Relaxed structures: Fm-3m Al(110) on Fm-3m Li3Sb(111)

10 cells of Al(110) on 6 of Li3Sb(111), with [3-32] along [10-1]; the film is strained by +0.5% and −1.6% in the plane and +0.8% along its normal. The learned potential PET-MAD placed the film on the substrate, for up to three pairs of terminations. DFT then relaxed up to 6 Å on each side of the interface, with the rest of the substrate held and the rest of the film rigid, and the same atoms of each slab alone.

The interface (Al90Li108Sb36), relaxed in r2SCAN+rVV10:
234
Lattice="-9.2287 0 0 -2.3072 -11.9885 0 0 0 48" pbc="T T F"
Li -4.629 -8.006 6.755
Li -6.936 -4.01 6.755
Li -0.014 -0.013 6.755
Li -9.085 -10.578 7.179
Li -2.163 -6.582 7.179
Li -4.47 -2.586 7.179
Li -4.789 -10.763 7.287
Li -7.096 -6.767 7.287
Li -9.403 -2.771 7.287
Sb -2.381 -9.37 7.907
Sb -4.688 -5.374 7.907
Sb -6.995 -1.378 7.907
Sb -6.87 -9.3 8.166
Sb -9.177 -5.304 8.166
Sb -2.256 -1.308 8.166
Li -9.268 -8.023 8.791
Li -2.347 -4.027 8.791
Li -4.654 -0.03 8.791
Li -11.526 -11.984 9.193
Li -4.604 -7.988 9.193
Li -6.911 -3.992 9.193
Li -4.709 -10.715 9.994
Li -9.12 -10.611 10.045
Li -7.016 -6.719 9.994
Li -2.199 -6.615 10.045
Li -9.323 -2.723 9.994
Li -4.506 -2.619 10.045
Li -2.319 -9.338 10.856
Li -4.626 -5.342 10.856
Li -6.934 -1.346 10.856
Li -6.899 -9.314 10.955
Li -9.206 -5.318 10.955
Li -2.284 -1.322 10.955
Sb -9.229 -7.992 11.862
Sb -4.614 -7.992 11.862
Sb -6.921 -3.996 11.862
Sb -2.307 -3.996 11.862
Sb -4.614 0 11.862
Sb 0 0 11.862
Li -9.229 -10.656 12.804
Li -4.614 -10.656 12.804
Li -6.922 -6.66 12.804
Li -2.307 -6.66 12.804
Li -9.229 -2.664 12.804
Li -4.614 -2.664 12.804
Li -6.921 -9.324 13.746
Li -2.307 -9.324 13.746
Li -9.229 -5.328 13.746
Li -4.614 -5.328 13.746
Li -6.921 -1.332 13.746
Li -2.307 -1.332 13.746
Li -9.229 -7.992 14.688
Li -4.614 -7.992 14.688
Li -6.921 -3.996 14.688
Li -2.307 -3.996 14.688
Li -4.614 0 14.688
Li 0 0 14.688
Sb -9.229 -10.656 15.63
Sb -4.614 -10.656 15.63
Sb -6.922 -6.66 15.63
Sb -2.307 -6.66 15.63
Sb -9.229 -2.664 15.63
Sb -4.614 -2.664 15.63
Li -6.921 -9.324 16.572
Li -2.307 -9.324 16.572
Li -9.229 -5.328 16.572
Li -4.614 -5.328 16.572
Li -6.921 -1.332 16.572
Li -2.307 -1.332 16.572
Li -9.229 -7.992 17.514
Li -4.614 -7.992 17.514
Li -6.921 -3.996 17.514
Li -2.307 -3.996 17.514
Li -4.614 0 17.514
Li 0 0 17.514
Li -9.229 -10.656 18.455
Li -4.614 -10.656 18.455
Li -6.922 -6.66 18.455
Li -2.307 -6.66 18.455
Li -9.229 -2.664 18.455
Li -4.614 -2.664 18.455
Sb -6.921 -9.324 19.397
Sb -2.307 -9.324 19.397
Sb -9.229 -5.328 19.397
Sb -4.614 -5.328 19.397
Sb -6.921 -1.332 19.397
Sb -2.307 -1.332 19.397
Li -9.229 -7.992 20.339
Li -4.614 -7.992 20.339
Li -6.921 -3.996 20.339
Li -2.307 -3.996 20.339
Li -4.614 0 20.339
Li 0 0 20.339
Li -9.229 -10.656 21.281
Li -4.614 -10.656 21.281
Li -6.922 -6.66 21.281
Li -2.307 -6.66 21.281
Li -9.229 -2.664 21.281
Li -4.614 -2.664 21.281
Li -6.921 -9.324 22.223
Li -2.307 -9.324 22.223
Li -9.229 -5.328 22.223
Li -4.614 -5.328 22.223
Li -6.921 -1.332 22.223
Li -2.307 -1.332 22.223
Sb -9.235 -8.034 23.112
Sb -2.304 -3.972 23.131
Sb -0.003 -0.003 23.125
Sb -4.601 -7.947 23.211
Sb -6.914 -4.013 23.184
Sb -4.63 -0.006 23.164
Li -4.662 -10.635 23.983
Li -9.22 -10.672 24.078
Li -6.987 -6.666 24.093
Li -2.206 -6.607 24.114
Li -9.207 -2.687 24.087
Li -4.625 -2.661 24.054
Li -2.488 -9.357 24.888
Li -2.402 -1.194 24.921
Li -4.556 -5.276 24.976
Li -6.814 -9.324 25.187
Li -6.87 -1.411 25.191
Li -9.196 -5.314 25.586
Li -2.325 -11.967 25.848
Li -9.301 -8.038 25.82
Li -2.298 -3.92 25.862
Li -6.833 -4.029 26.052
Li -4.639 -0.005 26.098
Li -4.603 -7.918 26.172
Sb -4.601 -10.656 26.717
Sb -4.572 -2.744 26.871
Sb -9.293 -10.647 26.975
Sb -7.022 -6.794 26.971
Sb -2.188 -6.519 26.997
Sb -9.11 -2.545 26.975
Li -2.579 -9.165 27.613
Li -2.517 -1.171 27.665
Li -4.697 -5.447 27.876
Li -6.767 -9.595 28.129
Li -6.538 -1.296 28.143
Li -9.459 -8.156 28.384
Li -8.236 -4.813 28.395
Li -1.903 -3.799 28.409
Li -2.377 -11.872 28.454
Al -9.117 -10.804 29.832
Al -7.367 -7.16 29.848
Al -5.867 -3.604 29.941
Al -8.535 -2.441 29.896
Al -10.198 -6.049 30.009
Al -4.248 -0.06 30.014
Al -4.873 -8.411 30.065
Al -2.425 -9.591 30.218
Al -1.801 -1.248 30.233
Al -3.442 -4.865 30.268
Al -7.035 -9.606 31.252
Al -9.517 -8.395 31.295
Al -7.998 -4.833 31.277
Al -6.39 -1.224 31.257
Al -8.881 -0.042 31.344
Al -5.481 -6.042 31.423
Al -1.299 -3.65 31.387
Al -4.529 -10.813 31.459
Al -2.905 -7.226 31.511
Al -3.872 -2.436 31.464
Al -9.117 -10.811 32.766
Al -7.532 -7.239 32.803
Al -10.031 -6.018 32.825
Al -5.954 -3.638 32.8
Al -8.435 -2.436 32.788
Al -4.326 -0.021 32.811
Al -2.416 -9.627 32.882
Al -5.009 -8.429 32.856
Al -3.39 -4.815 32.926
Al -1.754 -1.23 32.895
Al -7.068 -9.631 34.244
Al -9.593 -8.42 34.248
Al -7.987 -4.828 34.245
Al -6.376 -1.232 34.232
Al -4.534 -10.825 34.257
Al -2.91 -7.229 34.275
Al -5.466 -6.029 34.268
Al -1.291 -3.62 34.265
Al -3.856 -2.416 34.263
Al -8.9 -0.029 34.252
Al -9.145 -10.82 35.693
Al -2.454 -9.621 35.693
Al -4.992 -8.422 35.693
Al -7.53 -7.223 35.693
Al -10.068 -6.025 35.693
Al -3.377 -4.826 35.693
Al -5.915 -3.627 35.693
Al -8.453 -2.428 35.693
Al -1.762 -1.229 35.693
Al -4.3 -0.03 35.693
Al -4.528 -10.822 37.138
Al -7.066 -9.624 37.138
Al -9.604 -8.425 37.138
Al -2.913 -7.226 37.138
Al -5.451 -6.027 37.138
Al -7.989 -4.828 37.138
Al -1.298 -3.629 37.138
Al -3.836 -2.43 37.138
Al -6.374 -1.232 37.138
Al -8.912 -0.033 37.138
Al -9.14 -10.822 38.52
Al -2.449 -9.623 38.52
Al -4.987 -8.424 38.52
Al -7.525 -7.225 38.52
Al -10.063 -6.027 38.52
Al -3.372 -4.828 38.52
Al -5.91 -3.629 38.52
Al -8.448 -2.43 38.52
Al -1.757 -1.231 38.52
Al -4.295 -0.032 38.52
Al -4.524 -10.823 39.992
Al -7.062 -9.624 39.992
Al -9.6 -8.425 39.992
Al -2.909 -7.226 39.992
Al -5.447 -6.028 39.992
Al -7.985 -4.829 39.992
Al -1.294 -3.63 39.992
Al -3.832 -2.431 39.992
Al -6.37 -1.232 39.992
Al -8.908 -0.034 39.992
Al -9.136 -10.822 41.329
Al -2.446 -9.623 41.329
Al -4.984 -8.425 41.329
Al -7.521 -7.226 41.329
Al -10.059 -6.027 41.329
Al -3.368 -4.828 41.329
Al -5.906 -3.629 41.329
Al -8.444 -2.43 41.329
Al -1.753 -1.231 41.329
Al -4.291 -0.033 41.329

The strained slab of Fm-3m Al(110) alone (Al90), relaxed in r2SCAN+rVV10:
90
Lattice="-9.2287 0 0 -2.3072 -11.9885 0 0 0 25.6" pbc="T T F"
Al -9.141 -10.825 7.14
Al -2.45 -9.626 7.14
Al -4.988 -8.427 7.14
Al -7.526 -7.228 7.14
Al -10.064 -6.03 7.14
Al -3.373 -4.831 7.14
Al -5.911 -3.632 7.14
Al -8.449 -2.433 7.14
Al -1.758 -1.234 7.14
Al -4.296 -0.035 7.14
Al -4.527 -10.825 8.48
Al -7.065 -9.626 8.48
Al -9.603 -8.427 8.48
Al -2.912 -7.228 8.48
Al -5.45 -6.029 8.48
Al -7.988 -4.83 8.48
Al -1.297 -3.631 8.48
Al -3.835 -2.433 8.48
Al -6.373 -1.234 8.48
Al -8.911 -0.035 8.48
Al -9.143 -10.824 9.931
Al -2.452 -9.625 9.931
Al -4.99 -8.426 9.931
Al -7.528 -7.227 9.931
Al -10.066 -6.029 9.931
Al -3.375 -4.83 9.931
Al -5.913 -3.631 9.931
Al -8.451 -2.432 9.931
Al -1.76 -1.233 9.931
Al -4.298 -0.034 9.931
Al -4.53 -10.823 11.345
Al -7.068 -9.624 11.345
Al -9.606 -8.425 11.345
Al -2.915 -7.226 11.345
Al -5.453 -6.028 11.345
Al -7.991 -4.829 11.345
Al -1.3 -3.63 11.345
Al -3.838 -2.431 11.345
Al -6.376 -1.232 11.345
Al -8.914 -0.033 11.345
Al -9.147 -10.822 12.793
Al -2.456 -9.623 12.793
Al -4.994 -8.424 12.793
Al -7.532 -7.225 12.793
Al -10.069 -6.026 12.793
Al -3.379 -4.827 12.793
Al -5.916 -3.629 12.793
Al -8.454 -2.43 12.793
Al -1.764 -1.231 12.793
Al -4.301 -0.032 12.793
Al -4.53 -10.824 14.237
Al -7.068 -9.625 14.237
Al -9.605 -8.426 14.237
Al -2.915 -7.227 14.237
Al -5.453 -6.029 14.237
Al -7.99 -4.83 14.237
Al -1.3 -3.631 14.237
Al -3.838 -2.432 14.237
Al -6.375 -1.233 14.237
Al -8.913 -0.034 14.237
Al -9.142 -10.824 15.619
Al -2.451 -9.625 15.619
Al -4.989 -8.426 15.619
Al -7.527 -7.227 15.619
Al -10.065 -6.028 15.619
Al -3.374 -4.829 15.619
Al -5.912 -3.631 15.619
Al -8.45 -2.432 15.619
Al -1.759 -1.233 15.619
Al -4.297 -0.034 15.619
Al -4.526 -10.825 17.091
Al -7.064 -9.626 17.091
Al -9.602 -8.427 17.091
Al -2.911 -7.228 17.091
Al -5.449 -6.029 17.091
Al -7.987 -4.83 17.091
Al -1.296 -3.632 17.091
Al -3.834 -2.433 17.091
Al -6.372 -1.234 17.091
Al -8.91 -0.035 17.091
Al -9.138 -10.824 18.428
Al -2.447 -9.625 18.428
Al -4.985 -8.426 18.428
Al -7.523 -7.227 18.428
Al -10.061 -6.028 18.428
Al -3.37 -4.83 18.428
Al -5.908 -3.631 18.428
Al -8.446 -2.432 18.428
Al -1.755 -1.233 18.428
Al -4.293 -0.034 18.428
